Relaxed structures from a DFT study of an adatom of H on free-standing monolayer MoSi2N4

They can include metastable forms and reference structures, such as a clean host or a free molecule. Learned potentials proposed many of the starting structures, and made any amorphous part.

A slab (HMo36N144Si72, net moment 1 μB), relaxed in r2SCAN+rVV10:
253
Lattice="17.3378 0 0 -8.6689 15.015 0 0 0 23" pbc="T T F"
N 1.446 0.834 7.489
N 4.335 0.835 7.493
N 7.224 0.835 7.493
N 10.113 0.834 7.493
N 13.002 0.834 7.489
N 15.893 0.834 7.488
N 0.001 3.338 7.489
N 2.89 3.337 7.492
N 5.779 3.337 7.494
N 8.669 3.337 7.494
N 11.558 3.337 7.493
N 14.448 3.338 7.489
N -1.445 5.841 7.49
N 1.445 5.839 7.493
N 4.335 5.839 7.494
N 7.224 5.839 7.494
N 10.114 5.839 7.494
N 13.003 5.839 7.493
N -2.89 8.342 7.492
N 0 8.342 7.492
N 2.89 8.341 7.493
N 5.78 8.341 7.494
N 8.669 8.341 7.494
N 11.558 8.341 7.494
N -4.334 10.844 7.492
N -1.445 10.844 7.492
N 1.445 10.844 7.492
N 4.335 10.844 7.493
N 7.224 10.843 7.493
N 10.114 10.844 7.493
N -5.778 13.346 7.49
N -2.889 13.347 7.492
N 0 13.347 7.492
N 2.889 13.346 7.49
N 5.779 13.345 7.489
N 8.67 13.346 7.489
Si 0.001 1.669 7.98
Si 2.891 1.669 7.987
Si 5.78 1.669 7.99
Si 8.668 1.669 7.99
Si 11.557 1.669 7.988
Si 14.447 1.669 7.98
Si -1.445 4.173 7.982
Si 1.446 4.172 7.987
Si 4.335 4.171 7.99
Si 7.224 4.171 7.991
Si 10.113 4.171 7.99
Si 13.002 4.172 7.987
Si -2.89 6.674 7.988
Si 0 6.674 7.988
Si 2.89 6.674 7.99
Si 5.78 6.673 7.991
Si 8.669 6.673 7.991
Si 11.558 6.673 7.99
Si -4.334 9.176 7.989
Si -1.445 9.176 7.989
Si 1.445 9.176 7.989
Si 4.335 9.175 7.99
Si 7.224 9.175 7.99
Si 10.114 9.175 7.99
Si -5.778 11.677 7.988
Si -2.889 11.678 7.989
Si 0 11.678 7.989
Si 2.889 11.677 7.988
Si 5.779 11.677 7.987
Si 8.669 11.677 7.987
Si -7.222 14.18 7.982
Si -4.333 14.181 7.988
Si -1.445 14.181 7.989
Si 1.444 14.18 7.988
Si 4.333 14.18 7.982
Si 7.224 14.179 7.98
N 0.004 1.672 9.716
N 2.888 1.671 9.723
N 5.78 1.668 9.724
N 8.67 1.67 9.724
N 11.557 1.67 9.723
N 14.446 1.668 9.716
N -1.446 4.173 9.717
N 1.448 4.168 9.723
N 4.336 4.172 9.725
N 7.223 4.171 9.725
N 10.114 4.17 9.724
N 13.003 4.171 9.723
N -2.889 6.672 9.722
N 0.001 6.675 9.722
N 2.889 6.673 9.724
N 5.78 6.672 9.725
N 8.67 6.674 9.725
N 11.556 6.673 9.724
N -4.334 9.177 9.723
N -1.446 9.176 9.723
N 1.446 9.174 9.723
N 4.336 9.176 9.724
N 7.223 9.175 9.725
N 10.114 9.174 9.724
N -5.781 11.678 9.722
N -2.889 11.677 9.723
N 0.001 11.679 9.723
N 2.888 11.678 9.722
N 5.782 11.676 9.723
N 8.668 11.679 9.723
N -7.221 14.178 9.717
N -4.333 14.182 9.722
N -1.446 14.181 9.723
N 1.445 14.18 9.722
N 4.334 14.181 9.717
N 7.222 14.178 9.716
Mo 2.891 0.001 10.963
Mo 5.78 0 10.966
Mo 8.669 0 10.966
Mo 11.557 0 10.963
Mo -1.445 2.507 10.951
Mo 1.447 2.503 10.965
Mo 4.336 2.503 10.967
Mo 7.224 2.503 10.967
Mo 10.113 2.503 10.967
Mo 13.002 2.504 10.965
Mo -2.89 5.007 10.963
Mo 0.001 5.006 10.963
Mo 2.891 5.006 10.967
Mo 5.78 5.005 10.967
Mo 8.669 5.005 10.967
Mo 11.557 5.005 10.967
Mo -4.335 7.508 10.966
Mo -1.445 7.508 10.965
Mo 1.445 7.508 10.966
Mo 4.335 7.507 10.967
Mo 7.224 7.507 10.967
Mo 10.113 7.507 10.967
Mo -5.779 10.01 10.966
Mo -2.889 10.01 10.965
Mo 0 10.01 10.965
Mo 2.89 10.009 10.966
Mo 5.779 10.009 10.967
Mo 8.669 10.009 10.967
Mo -7.223 12.511 10.963
Mo -4.334 12.512 10.965
Mo -1.445 12.512 10.965
Mo 1.444 12.512 10.965
Mo 4.334 12.511 10.963
Mo 7.225 12.51 10.965
Mo -8.665 15.013 10.951
Mo 5.776 15.013 10.951
N -0.02 1.658 12.201
N 2.888 1.667 12.21
N 5.78 1.667 12.21
N 8.67 1.669 12.21
N 11.558 1.667 12.21
N 14.47 1.655 12.202
N -1.446 4.168 12.203
N 1.444 4.169 12.21
N 4.335 4.172 12.21
N 7.223 4.171 12.21
N 10.114 4.169 12.211
N 13.006 4.172 12.21
N -2.889 6.671 12.208
N 0.001 6.674 12.208
N 2.888 6.673 12.21
N 5.78 6.672 12.21
N 8.67 6.674 12.21
N 11.557 6.673 12.21
N -4.333 9.177 12.209
N -1.446 9.176 12.208
N 1.446 9.175 12.209
N 4.335 9.177 12.21
N 7.223 9.176 12.21
N 10.115 9.175 12.21
N -5.781 11.679 12.208
N -2.889 11.677 12.208
N 0.001 11.679 12.208
N 2.889 11.679 12.208
N 5.779 11.678 12.21
N 8.671 11.681 12.21
N -7.226 14.181 12.202
N -4.334 14.182 12.208
N -1.446 14.181 12.208
N 1.446 14.18 12.208
N 4.338 14.184 12.203
N 7.222 14.205 12.201
Si 0.074 1.711 13.89
Si 2.909 1.673 13.939
Si 5.784 1.669 13.941
Si 8.665 1.669 13.941
Si 11.54 1.673 13.939
Si 14.375 1.711 13.89
Si -1.445 4.182 13.927
Si 1.458 4.185 13.939
Si 4.34 4.174 13.941
Si 7.224 4.172 13.942
Si 10.108 4.174 13.941
Si 12.99 4.185 13.939
Si -2.89 6.678 13.938
Si 0.001 6.678 13.938
Si 2.893 6.677 13.941
Si 5.78 6.673 13.942
Si 8.668 6.673 13.942
Si 11.556 6.677 13.941
Si -4.334 9.176 13.94
Si -1.445 9.177 13.939
Si 1.444 9.176 13.94
Si 4.333 9.171 13.941
Si 7.224 9.169 13.941
Si 10.115 9.171 13.941
Si -5.776 11.675 13.938
Si -2.888 11.678 13.939
Si -0.001 11.678 13.939
Si 2.886 11.675 13.938
Si 5.774 11.659 13.939
Si 8.675 11.659 13.939
Si 7.224 14.095 13.889
Si -7.214 14.175 13.926
Si -4.33 14.179 13.938
Si -1.445 14.18 13.94
Si 1.44 14.179 13.938
Si 4.325 14.175 13.926
N 1.448 0.834 14.442
N 4.339 0.832 14.443
N 7.224 0.833 14.442
N 10.11 0.832 14.443
N 13 0.835 14.442
N 0.002 3.339 14.443
N 2.892 3.338 14.444
N 5.78 3.336 14.442
N 8.668 3.336 14.443
N 11.557 3.338 14.443
N 14.446 3.339 14.443
N -1.445 5.838 14.439
N 1.445 5.843 14.444
N 4.335 5.84 14.442
N 7.224 5.839 14.443
N 10.114 5.84 14.442
N 13.003 5.844 14.444
N -2.889 8.342 14.44
N -0.001 8.342 14.44
N 2.889 8.342 14.442
N 5.779 8.341 14.443
N 8.67 8.341 14.442
N 11.56 8.342 14.442
N -4.334 10.845 14.44
N -1.445 10.844 14.44
N 1.444 10.844 14.44
N 4.331 10.841 14.443
N 7.224 10.842 14.443
N 10.117 10.841 14.443
N -5.78 13.347 14.439
N -2.889 13.346 14.44
N 0 13.346 14.44
N 2.891 13.347 14.439
N 5.778 13.343 14.443
N 8.67 13.344 14.442
N 15.893 0.834 14.486
H 15.894 0.833 15.512

A slab (HMo36N144Si72, charge +1), relaxed in HSE06:
253
Lattice="17.2989 0 0 -8.6494 14.9813 0 0 0 23" pbc="T T F"
N 1.443 0.832 7.499
N 4.325 0.833 7.504
N 7.208 0.833 7.504
N 10.091 0.833 7.504
N 12.973 0.832 7.499
N 15.857 0.832 7.499
N 0.001 3.33 7.499
N 2.884 3.329 7.503
N 5.766 3.329 7.504
N 8.649 3.329 7.504
N 11.532 3.329 7.503
N 14.415 3.33 7.499
N -1.442 5.827 7.501
N 1.442 5.826 7.504
N 4.325 5.826 7.504
N 7.208 5.826 7.504
N 10.091 5.826 7.504
N 12.974 5.826 7.504
N -2.883 8.323 7.503
N 0 8.323 7.503
N 2.884 8.323 7.504
N 5.766 8.323 7.504
N 8.649 8.323 7.504
N 11.532 8.323 7.504
N -4.325 10.82 7.503
N -1.442 10.82 7.503
N 1.442 10.82 7.503
N 4.325 10.819 7.504
N 7.208 10.819 7.503
N 10.091 10.819 7.504
N -5.765 13.316 7.501
N -2.883 13.317 7.503
N 0 13.317 7.503
N 2.882 13.316 7.501
N 5.766 13.316 7.499
N 8.65 13.316 7.499
Si 0.001 1.665 7.984
Si 2.884 1.665 7.991
Si 5.767 1.665 7.994
Si 8.649 1.665 7.994
Si 11.531 1.665 7.991
Si 14.415 1.665 7.984
Si -1.442 4.163 7.986
Si 1.443 4.162 7.991
Si 4.326 4.162 7.994
Si 7.208 4.162 7.994
Si 10.09 4.162 7.994
Si 12.973 4.162 7.991
Si -2.883 6.659 7.992
Si 0 6.659 7.992
Si 2.884 6.659 7.994
Si 5.767 6.658 7.994
Si 8.649 6.658 7.994
Si 11.532 6.659 7.994
Si -4.325 9.155 7.993
Si -1.442 9.156 7.993
Si 1.442 9.155 7.993
Si 4.325 9.154 7.994
Si 7.208 9.154 7.994
Si 10.091 9.154 7.994
Si -5.766 11.651 7.992
Si -2.883 11.652 7.992
Si 0 11.652 7.992
Si 2.882 11.651 7.992
Si 5.766 11.651 7.991
Si 8.649 11.651 7.991
Si -7.206 14.148 7.986
Si -4.324 14.149 7.992
Si -1.442 14.149 7.993
Si 1.441 14.149 7.992
Si 4.323 14.148 7.986
Si 7.208 14.148 7.984
N 0.002 1.666 9.724
N 2.882 1.667 9.731
N 5.766 1.666 9.732
N 8.65 1.666 9.732
N 11.533 1.667 9.731
N 14.413 1.666 9.724
N -1.442 4.163 9.725
N 1.443 4.16 9.731
N 4.325 4.161 9.732
N 7.208 4.162 9.732
N 10.091 4.161 9.732
N 12.973 4.16 9.731
N -2.884 6.658 9.73
N 0.001 6.658 9.73
N 2.884 6.658 9.732
N 5.767 6.658 9.732
N 8.649 6.658 9.732
N 11.532 6.658 9.732
N -4.325 9.155 9.731
N -1.442 9.155 9.73
N 1.442 9.155 9.731
N 4.326 9.155 9.732
N 7.208 9.155 9.732
N 10.09 9.155 9.732
N -5.767 11.652 9.73
N -2.883 11.652 9.73
N 0 11.652 9.73
N 2.884 11.652 9.73
N 5.769 11.652 9.731
N 8.647 11.652 9.731
N -7.207 14.148 9.725
N -4.325 14.15 9.73
N -1.442 14.15 9.731
N 1.442 14.15 9.73
N 4.324 14.148 9.725
N 7.208 14.146 9.724
Mo 0.003 -0.001 10.948
Mo 14.413 -0.001 10.948
Mo -1.442 2.5 10.948
Mo 2.884 0 10.959
Mo 5.767 0 10.961
Mo 8.649 0 10.961
Mo 11.532 0 10.959
Mo 1.443 2.498 10.962
Mo 4.325 2.497 10.963
Mo 7.208 2.497 10.963
Mo 10.091 2.497 10.963
Mo 12.973 2.498 10.962
Mo -2.884 4.994 10.959
Mo 0.001 4.994 10.959
Mo 2.884 4.994 10.963
Mo 5.767 4.994 10.963
Mo 8.649 4.994 10.963
Mo 11.532 4.994 10.963
Mo -4.325 7.491 10.961
Mo -1.442 7.491 10.961
Mo 1.442 7.491 10.961
Mo 4.325 7.49 10.963
Mo 7.208 7.49 10.963
Mo 10.091 7.49 10.963
Mo -5.766 9.987 10.961
Mo -2.883 9.987 10.961
Mo 0 9.987 10.961
Mo 2.883 9.987 10.961
Mo 5.766 9.987 10.963
Mo 8.649 9.987 10.963
Mo -7.208 12.483 10.959
Mo -4.325 12.484 10.961
Mo -1.442 12.485 10.961
Mo 1.442 12.484 10.961
Mo 4.325 12.483 10.959
Mo 7.208 12.483 10.961
N -0.021 1.652 12.187
N 2.882 1.663 12.195
N 5.766 1.664 12.194
N 8.65 1.664 12.194
N 11.534 1.663 12.195
N 14.437 1.652 12.188
N -1.441 4.158 12.187
N 1.44 4.161 12.195
N 4.324 4.161 12.195
N 7.208 4.162 12.194
N 10.091 4.161 12.195
N 12.976 4.161 12.195
N -2.883 6.657 12.192
N 0 6.657 12.192
N 2.883 6.658 12.194
N 5.766 6.658 12.194
N 8.649 6.658 12.194
N 11.533 6.658 12.194
N -4.325 9.155 12.192
N -1.442 9.155 12.192
N 1.442 9.155 12.192
N 4.325 9.156 12.194
N 7.208 9.156 12.195
N 10.091 9.156 12.194
N -5.767 11.653 12.192
N -2.883 11.652 12.192
N 0 11.652 12.192
N 2.884 11.653 12.192
N 5.766 11.654 12.195
N 8.65 11.654 12.194
N -4.326 14.15 12.192
N -1.442 14.149 12.192
N 1.443 14.15 12.192
N -7.211 14.151 12.187
N 4.328 14.151 12.187
N 7.208 14.174 12.187
Si 0.072 1.707 13.88
Si 2.902 1.669 13.927
Si 5.771 1.665 13.929
Si 8.645 1.665 13.929
Si 11.514 1.669 13.927
Si 14.344 1.706 13.88
Si -1.442 4.173 13.915
Si 1.455 4.176 13.927
Si 4.33 4.165 13.929
Si 7.208 4.162 13.93
Si 10.086 4.165 13.929
Si 12.961 4.176 13.927
Si -2.884 6.663 13.926
Si 0.001 6.663 13.926
Si 2.886 6.662 13.929
Si 5.767 6.658 13.93
Si 8.649 6.658 13.93
Si 11.53 6.662 13.929
Si 7.208 9.149 13.929
Si -4.324 9.156 13.928
Si -1.442 9.157 13.927
Si 1.441 9.156 13.928
Si 4.323 9.151 13.929
Si 10.093 9.151 13.929
Si -5.763 11.649 13.926
Si 2.879 11.649 13.926
Si 5.76 11.633 13.927
Si 8.655 11.634 13.927
Si -2.882 11.651 13.927
Si -0.001 11.651 13.927
Si -7.198 14.143 13.914
Si -4.32 14.147 13.926
Si -1.442 14.148 13.928
Si 1.437 14.147 13.926
Si 4.315 14.143 13.914
Si 7.208 14.065 13.879
N 1.445 0.832 14.424
N 4.329 0.83 14.425
N 7.208 0.831 14.423
N 10.087 0.83 14.425
N 12.971 0.832 14.424
N 0.001 3.332 14.424
N 2.885 3.33 14.425
N 5.767 3.329 14.424
N 8.649 3.329 14.424
N 11.531 3.33 14.425
N 14.414 3.332 14.424
N -1.442 5.825 14.42
N 1.442 5.831 14.425
N 4.325 5.827 14.424
N 7.208 5.826 14.424
N 10.091 5.827 14.424
N 12.974 5.83 14.425
N -2.883 8.324 14.421
N -0.001 8.324 14.421
N 2.882 8.324 14.423
N 5.766 8.323 14.424
N 8.65 8.323 14.424
N 11.534 8.324 14.423
N -4.324 10.82 14.421
N -1.442 10.82 14.421
N 1.441 10.82 14.421
N 4.321 10.817 14.425
N 7.208 10.818 14.425
N 10.095 10.817 14.425
N -5.767 13.317 14.42
N -2.883 13.316 14.421
N 0 13.316 14.421
N 2.884 13.317 14.42
N 5.765 13.314 14.424
N 8.651 13.314 14.424
N 15.858 0.832 14.476
H 15.858 0.829 15.501

A slab (HMo36N144Si72, net moment 1 μB), relaxed in HSE06:
253
Lattice="17.2989 0 0 -8.6494 14.9813 0 0 0 23" pbc="T T F"
N 1.441 0.832 7.015
N 4.324 0.833 7.016
N 7.208 0.833 7.016
N 10.092 0.833 7.016
N 12.975 0.832 7.014
N 15.857 0.84 6.992
N 0 3.332 7.012
N 2.883 3.329 7.017
N 5.766 3.329 7.016
N 8.649 3.329 7.015
N 11.533 3.328 7.017
N 14.415 3.332 7.012
N -1.442 5.828 7.012
N 1.442 5.826 7.015
N 4.325 5.826 7.016
N 7.208 5.826 7.016
N 10.09 5.826 7.015
N 12.974 5.826 7.014
N -2.883 8.323 7.012
N 0 8.323 7.012
N 2.883 8.323 7.015
N 5.767 8.323 7.017
N 8.649 8.323 7.017
N 11.532 8.323 7.014
N -4.324 10.819 7.011
N -1.442 10.82 7.012
N 1.44 10.819 7.012
N 4.323 10.818 7.012
N 7.208 10.821 7.015
N 10.093 10.818 7.012
N -5.764 13.316 7.012
N -2.883 13.317 7.014
N 0 13.317 7.014
N 2.881 13.316 7.012
N 5.76 13.313 6.992
N 8.655 13.313 6.992
Si -0.002 1.666 7.507
Si 2.882 1.664 7.513
Si 5.766 1.665 7.513
Si 8.65 1.665 7.513
Si 11.534 1.664 7.513
Si 14.418 1.666 7.507
Si -1.442 4.163 7.508
Si 1.441 4.162 7.512
Si 4.325 4.161 7.513
Si 7.208 4.161 7.513
Si 10.091 4.161 7.513
Si 12.974 4.162 7.511
Si -2.883 6.659 7.51
Si 0 6.659 7.51
Si 2.883 6.658 7.512
Si 5.767 6.658 7.513
Si 8.649 6.658 7.513
Si 11.532 6.658 7.511
Si -4.324 9.155 7.509
Si -1.442 9.155 7.509
Si 1.441 9.155 7.51
Si 4.324 9.155 7.512
Si 7.208 9.157 7.513
Si 10.091 9.155 7.511
Si -5.765 11.651 7.509
Si -2.883 11.652 7.509
Si -0.001 11.652 7.509
Si 2.881 11.651 7.509
Si 5.764 11.653 7.507
Si 8.651 11.653 7.507
Si -7.208 14.147 7.507
Si -4.325 14.149 7.511
Si -1.442 14.149 7.511
Si 1.441 14.149 7.511
Si 4.325 14.147 7.507
Si 7.208 14.149 7.468
N -0.005 1.672 9.243
N 2.878 1.662 9.248
N 5.765 1.665 9.247
N 8.651 1.665 9.247
N 11.537 1.662 9.248
N 14.42 1.672 9.243
N -1.441 4.166 9.243
N 1.441 4.162 9.247
N 4.324 4.16 9.247
N 7.208 4.161 9.247
N 10.091 4.16 9.247
N 12.975 4.162 9.246
N -2.883 6.66 9.244
N 0 6.66 9.244
N 2.883 6.658 9.246
N 5.767 6.659 9.247
N 8.648 6.659 9.247
N 11.532 6.658 9.245
N -4.323 9.154 9.244
N -1.442 9.155 9.243
N 1.44 9.154 9.244
N 4.324 9.156 9.247
N 7.208 9.16 9.249
N 10.091 9.156 9.246
N -5.762 11.65 9.243
N 2.879 11.649 9.243
N -2.882 11.651 9.244
N -0.002 11.651 9.244
N 5.758 11.653 9.243
N 8.658 11.653 9.243
N -7.204 14.141 9.243
N -4.325 14.149 9.246
N -1.442 14.149 9.245
N 1.442 14.149 9.246
N 4.321 14.141 9.243
N 7.207 14.149 9.192
Mo 5.766 0 10.476
Mo 8.649 0 10.476
Mo -1.442 2.504 10.474
Mo 1.436 2.498 10.477
Mo 4.321 2.495 10.478
Mo 7.208 2.497 10.478
Mo 10.094 2.495 10.478
Mo 12.98 2.498 10.476
Mo -2.883 4.997 10.474
Mo 0 4.997 10.474
Mo 2.883 4.994 10.476
Mo 5.766 4.994 10.478
Mo 8.65 4.994 10.478
Mo 11.533 4.994 10.476
Mo -4.324 7.491 10.475
Mo -1.442 7.492 10.475
Mo 1.441 7.491 10.476
Mo 4.324 7.491 10.476
Mo 7.208 7.495 10.478
Mo 10.091 7.491 10.476
Mo -5.764 9.986 10.474
Mo -2.882 9.987 10.475
Mo -0.001 9.987 10.475
Mo 2.88 9.986 10.474
Mo 5.763 9.992 10.477
Mo 8.653 9.992 10.477
Mo -7.202 12.481 10.474
Mo -4.322 12.483 10.474
Mo -1.442 12.484 10.475
Mo 1.439 12.483 10.474
Mo 4.319 12.481 10.474
Mo 7.208 12.505 10.462
Mo -5.769 14.976 10.477
Mo 2.885 14.976 10.476
Mo 5.784 14.971 10.462
Mo 8.631 14.971 10.462
N 7.208 14.149 11.575
N -0.014 1.66 11.704
N 2.876 1.661 11.707
N 5.765 1.664 11.708
N 8.651 1.664 11.708
N 11.54 1.66 11.706
N 14.43 1.661 11.704
N -1.441 4.166 11.703
N 1.44 4.163 11.704
N 4.323 4.161 11.708
N 7.208 4.161 11.708
N 10.092 4.161 11.707
N 12.975 4.163 11.703
N -2.883 6.66 11.706
N 0 6.66 11.706
N 2.883 6.658 11.707
N 5.766 6.66 11.708
N 8.649 6.66 11.708
N 11.533 6.658 11.706
N -4.323 9.155 11.706
N -1.442 9.155 11.706
N 1.44 9.155 11.706
N 4.323 9.156 11.704
N 7.208 9.163 11.707
N 10.092 9.155 11.703
N -5.762 11.65 11.702
N 2.879 11.649 11.703
N -2.882 11.651 11.706
N -0.001 11.651 11.706
N 5.762 11.667 11.704
N 8.653 11.666 11.704
N -7.219 14.138 11.704
N -4.324 14.148 11.703
N -1.442 14.149 11.706
N 1.441 14.148 11.703
N 4.336 14.138 11.704
Si -0.017 1.641 13.44
Si 14.432 1.642 13.439
Si 2.876 1.66 13.443
Si 5.764 1.664 13.443
Si 8.651 1.664 13.442
Si 11.54 1.66 13.442
Si -1.442 4.156 13.44
Si 1.437 4.156 13.439
Si 4.323 4.16 13.443
Si 7.208 4.161 13.443
Si 10.093 4.16 13.442
Si 12.979 4.156 13.439
Si -2.883 6.657 13.441
Si 0 6.657 13.441
Si 2.883 6.658 13.442
Si 5.766 6.661 13.443
Si 8.649 6.661 13.442
Si 11.533 6.658 13.441
Si -4.326 9.156 13.441
Si -1.442 9.155 13.441
Si 1.443 9.156 13.441
Si 4.327 9.161 13.439
Si 7.208 9.164 13.443
Si 10.088 9.161 13.438
Si -5.771 11.655 13.439
Si -2.885 11.653 13.441
Si 0.002 11.653 13.441
Si 2.888 11.655 13.439
Si 5.779 11.678 13.44
Si 8.637 11.679 13.44
Si -7.236 14.147 13.44
Si -4.331 14.148 13.439
Si -1.442 14.149 13.441
Si 1.448 14.148 13.439
Si 4.353 14.147 13.439
N 1.433 0.828 13.938
N 4.321 0.831 13.936
N 7.208 0.832 13.938
N 10.095 0.831 13.936
N 12.983 0.827 13.938
N -0.002 3.32 13.926
N 2.88 3.327 13.936
N 5.765 3.329 13.939
N 8.65 3.329 13.939
N 11.535 3.326 13.936
N 14.417 3.32 13.926
N -1.442 5.823 13.936
N 1.441 5.823 13.936
N 4.325 5.826 13.938
N 7.208 5.827 13.939
N 10.091 5.826 13.938
N 12.975 5.823 13.935
N -2.884 8.323 13.937
N 0.001 8.323 13.937
N 2.885 8.325 13.936
N 5.767 8.327 13.937
N 8.648 8.327 13.936
N 11.53 8.325 13.935
N -4.327 10.821 13.936
N -1.442 10.82 13.937
N 1.444 10.821 13.937
N 4.332 10.826 13.926
N 7.207 10.829 13.938
N 10.084 10.825 13.925
N -5.775 13.32 13.925
N -2.886 13.318 13.936
N 0.003 13.318 13.936
N 2.892 13.32 13.925
N 15.857 0.843 14.006
N 5.758 13.312 14.005
N 8.658 13.313 14.006
Si 7.207 14.149 14.535
H 7.205 14.148 16.008
